Relaxed structures from a DFT study of As on Ga's site next to interstitial H in GaAs (F-43m)

They can include metastable forms, forms that only their symmetry keeps from distorting, and reference structures, such as a clean host or a free molecule. Many lattices were held, and may come from another functional. Learned potentials proposed many of the starting structures, and made any amorphous part.

A supercell with the defect (109 As, 107 Ga and 1 H atoms, charge -1), relaxed in r2SCAN:
217
Lattice="0 0 -17.0037 17.0042 0 0 0 -17.0043 0" pbc="T T T"
Ga 2.824 -14.173 -17
Ga 14.166 -14.166 -17
Ga 5.667 -11.339 -17.001
Ga 11.339 -5.667 -17.001
Ga 14.173 -2.824 -17
Ga 0.002 -0.002 -16.996
As 1.398 -15.57 -15.581
As 7.085 -15.585 -15.589
As 12.742 -15.587 -15.598
As 4.248 -12.753 -15.587
As 9.917 -12.751 -15.589
As 15.587 -12.742 -15.598
As 1.416 -9.918 -15.589
As 7.085 -9.92 -15.588
As 12.751 -9.917 -15.589
As 4.252 -7.088 -15.589
As 9.92 -7.085 -15.588
As 15.585 -7.086 -15.589
As 1.416 -4.273 -15.61
As 7.088 -4.252 -15.589
As 12.753 -4.248 -15.587
As 4.273 -1.416 -15.611
As 9.918 -1.416 -15.59
As 15.569 -1.398 -15.581
Ga 2.855 -16.99 -14.218
Ga 8.504 -17.001 -14.17
Ga 5.665 -14.171 -14.169
Ga 11.34 -14.166 -14.175
Ga 2.824 -11.34 -14.167
Ga 8.503 -11.337 -14.171
Ga 14.166 -11.34 -14.174
Ga 5.667 -8.506 -14.17
Ga 11.337 -8.503 -14.171
Ga 17.001 -8.504 -14.17
Ga 2.838 -5.671 -14.172
Ga 8.506 -5.668 -14.17
Ga 14.171 -5.665 -14.169
Ga 16.989 -2.855 -14.218
Ga 5.67 -2.838 -14.172
Ga 11.34 -2.824 -14.167
Ga 14.197 -16.923 -14.144
Ga 16.923 -14.197 -14.143
As 1.555 -1.555 -12.912
As 4.247 -15.587 -12.753
As 9.922 -15.586 -12.754
As 1.398 -12.759 -12.77
As 7.085 -12.751 -12.755
As 12.742 -12.742 -12.754
As 4.251 -9.921 -12.754
As 9.919 -9.919 -12.756
As 15.586 -9.922 -12.754
As 1.416 -7.085 -12.755
As 7.102 -7.102 -12.757
As 12.751 -7.086 -12.755
As 4.297 -4.297 -12.756
As 9.921 -4.251 -12.754
As 15.587 -4.248 -12.753
As 7.085 -1.416 -12.755
As 12.759 -1.398 -12.771
As 15.632 -15.632 -12.708
Ga 14.197 -14.197 -11.417
Ga 2.855 -14.122 -11.351
Ga 2.878 -2.878 -11.364
Ga 14.122 -2.855 -11.35
Ga 8.504 -14.17 -11.339
Ga 0.002 -11.343 -11.334
Ga 5.685 -11.322 -11.332
Ga 11.333 -11.333 -11.341
Ga 2.835 -8.503 -11.337
Ga 8.511 -8.511 -11.335
Ga 14.17 -8.504 -11.339
Ga 0.001 -5.667 -11.335
Ga 5.698 -5.697 -11.335
Ga 11.322 -5.685 -11.332
Ga 8.503 -2.835 -11.337
Ga 5.667 -0.001 -11.335
Ga 11.344 -0.002 -11.334
As 0.339 -0.339 -10.996
H 1.245 -1.245 -10.09
As 7.085 -15.585 -9.92
As 12.759 -15.57 -9.938
As 9.918 -12.751 -9.92
As 15.57 -12.759 -9.938
As 4.273 -12.729 -9.92
As 1.417 -9.918 -9.919
As 7.092 -9.911 -9.916
As 12.751 -9.918 -9.92
As 4.253 -7.087 -9.918
As 9.911 -7.093 -9.916
As 15.585 -7.085 -9.919
As 7.087 -4.253 -9.918
As 12.729 -4.274 -9.92
As 1.414 -4.248 -9.921
As 4.248 -1.414 -9.921
As 9.918 -1.417 -9.919
As 1.557 -15.428 -9.78
As 15.428 -1.556 -9.78
Ga 2.879 -16.976 -8.457
Ga 14.122 -16.99 -8.481
Ga 5.671 -14.167 -8.498
Ga 11.34 -14.173 -8.512
Ga 16.99 -14.123 -8.481
Ga 2.835 -11.335 -8.501
Ga 8.504 -11.336 -8.501
Ga 14.173 -11.34 -8.512
Ga -0.001 -8.503 -8.501
Ga 5.668 -8.503 -8.499
Ga 11.336 -8.504 -8.501
Ga 2.828 -5.666 -8.508
Ga 8.502 -5.668 -8.499
Ga 14.167 -5.671 -8.498
Ga 16.975 -2.878 -8.457
Ga 5.666 -2.828 -8.508
Ga 11.335 -2.835 -8.501
Ga 8.503 0.001 -8.501
As 9.921 -15.586 -7.085
As 15.587 -15.587 -7.089
As 7.089 -12.751 -7.084
As 12.753 -12.753 -7.088
As 1.416 -12.73 -7.063
As 4.253 -9.92 -7.083
As 9.92 -9.92 -7.083
As 15.586 -9.921 -7.085
As 1.418 -7.087 -7.083
As 7.084 -7.084 -7.084
As 12.751 -7.089 -7.084
As 9.919 -4.253 -7.083
As 4.248 -4.248 -7.088
As 1.414 -1.414 -7.088
As 7.087 -1.418 -7.083
As 12.729 -1.416 -7.063
As 4.298 -15.584 -7.038
As 15.584 -4.298 -7.038
Ga 2.838 -14.168 -5.665
Ga 8.506 -14.17 -5.668
Ga 14.171 -14.171 -5.671
Ga 0.004 -11.322 -5.651
Ga 5.669 -11.338 -5.667
Ga 11.339 -11.339 -5.669
Ga 2.837 -8.503 -5.668
Ga 8.502 -8.502 -5.668
Ga 14.17 -8.506 -5.669
Ga 5.665 -5.665 -5.671
Ga 11.338 -5.669 -5.667
Ga 2.828 -2.828 -5.67
Ga 8.502 -2.837 -5.668
Ga 14.167 -2.838 -5.665
Ga 0.001 -0.001 -5.669
Ga 11.322 -0.004 -5.651
Ga 0.001 -5.698 -5.638
Ga 5.698 -0.001 -5.638
As 1.416 -15.585 -4.251
As 12.751 -15.585 -4.251
As 9.92 -12.752 -4.251
As 15.585 -12.752 -4.251
As 7.085 -9.919 -4.251
As 12.752 -9.92 -4.251
As 4.252 -7.084 -4.252
As 9.919 -7.085 -4.251
As 7.084 -4.252 -4.252
As 15.585 -1.416 -4.251
As 7.102 -15.583 -4.234
As 4.252 -12.751 -4.248
As 1.42 -9.911 -4.244
As 15.583 -7.102 -4.234
As 1.418 -4.253 -4.249
As 12.751 -4.252 -4.248
As 4.253 -1.418 -4.249
As 9.911 -1.42 -4.244
Ga 14.17 -17.001 -2.832
Ga 5.668 -14.17 -2.83
Ga 11.337 -14.169 -2.833
Ga 17.001 -14.17 -2.832
Ga 2.835 -11.336 -2.832
Ga 8.502 -11.337 -2.834
Ga 14.169 -11.337 -2.833
Ga 0.001 -8.511 -2.825
Ga 5.668 -8.502 -2.834
Ga 11.336 -8.503 -2.834
Ga 2.837 -5.668 -2.834
Ga 8.502 -5.668 -2.834
Ga 14.17 -5.668 -2.83
Ga -0.001 -2.835 -2.833
Ga 5.668 -2.837 -2.834
Ga 11.336 -2.835 -2.832
Ga 2.835 0.001 -2.833
Ga 8.511 -0.001 -2.825
As 4.251 -15.586 -1.415
As 9.919 -15.585 -1.417
As 15.586 -15.586 -1.414
As 1.416 -12.751 -1.418
As 7.085 -12.752 -1.416
As 12.751 -12.751 -1.419
As 4.253 -9.92 -1.416
As 9.919 -9.919 -1.417
As 15.585 -9.92 -1.417
As 1.42 -7.092 -1.425
As 7.085 -7.085 -1.417
As 12.752 -7.085 -1.416
As 4.253 -4.253 -1.417
As 9.92 -4.253 -1.416
As 15.586 -4.251 -1.415
As 1.416 -1.417 -1.418
As 7.092 -1.42 -1.425
As 12.75 -1.416 -1.419
Ga 11.333 -17 -0.003
Ga 8.503 -14.169 0.001
Ga 11.337 -11.337 0
Ga 17 -11.333 -0.003
Ga 2.835 -8.504 0
Ga 8.502 -8.503 0
Ga 14.169 -8.503 0.001
Ga 0.004 -5.685 -0.014
Ga 5.669 -5.669 0.001
Ga 2.835 -2.835 -0.001
Ga 8.504 -2.835 0
Ga 5.685 -0.004 -0.014

The perfect crystal (GaAs), relaxed in r2SCAN with the lattice held:
{"group": "F-43m", "cell": {"a": 5.668}, "sites": [["As", "4a", 0, 0, 0], ["Ga", "4c", 0.25, 0.25, 0.25]]}
